Computed properties of BaAgSi (P213)

The starting structure is a guess, made by putting other elements into a known structure and scaling its cell.

Method
r2SCAN: meta-GGA DFT (VASP), gave the structure
PBEsol: plane-wave DFT (GPAW), relaxed for itself
PET-MAD-S 1.6: machine-learned potential, relaxed for itself
TASK: meta-GGA DFT (VASP), at the r2SCAN geometry

Computing times, on virtual CPUs of a shared Intel Xeon server
Method | k-points | One run
r2SCAN (VASP) | 5×5×5 | not given
r2SCAN (GPAW) | 5×5×5 | 5.5 min on 8 CPUs
PBEsol (GPAW) | 5×5×5 | 2.1 min on 2 CPUs
TASK (VASP) | 5×5×5 | not given
PET-MAD-S 1.6 | n/a | under 1 s on 1 CPU
One run is the wall time to compute the 12-atom cell from scratch, at fixed geometry with those k-points, plus any analysis of its bands, orbitals and charges, which differs between methods.

TASK is a meta-GGA for band gaps, whose exchange depends strongly on the kinetic energy density, with LDA correlation. The density of states is a broadened average over interpolated bands, and can be 20% or more from the value at the Fermi level itself.

Structure
Cubic, P213 (No. 198), with a = 6.905 Å
Si 4a (0.172, 0.328, 0.672)
Ag 4a (0.401, 0.401, 0.401)
Ba 4a (0.110, 0.110, 0.110)

Properties
Property | r2SCAN | PBEsol | PET-MAD-S 1.6 | TASK
Formation energy (eV/atom) | −0.355 | −0.338 | −0.383 | n/a
Volume per atom (Å³) | 27.43 | 26.54 | 27.58 | n/a
Bulk modulus (GPa) | n/a | n/a | 48 | n/a
Density of states within 0.4 eV of E_F (states/eV per atom) | 0.50 | 0.52 | n/a | 0.45
Highest phonon at Γ (cm⁻¹) | n/a | 299 | 280 | n/a

It has no band gap in r2SCAN, and the states at the Fermi level are mainly Si p and Ag d.

Stability
At 0 K, PBEsol finds no imaginary vibration at the zone centre.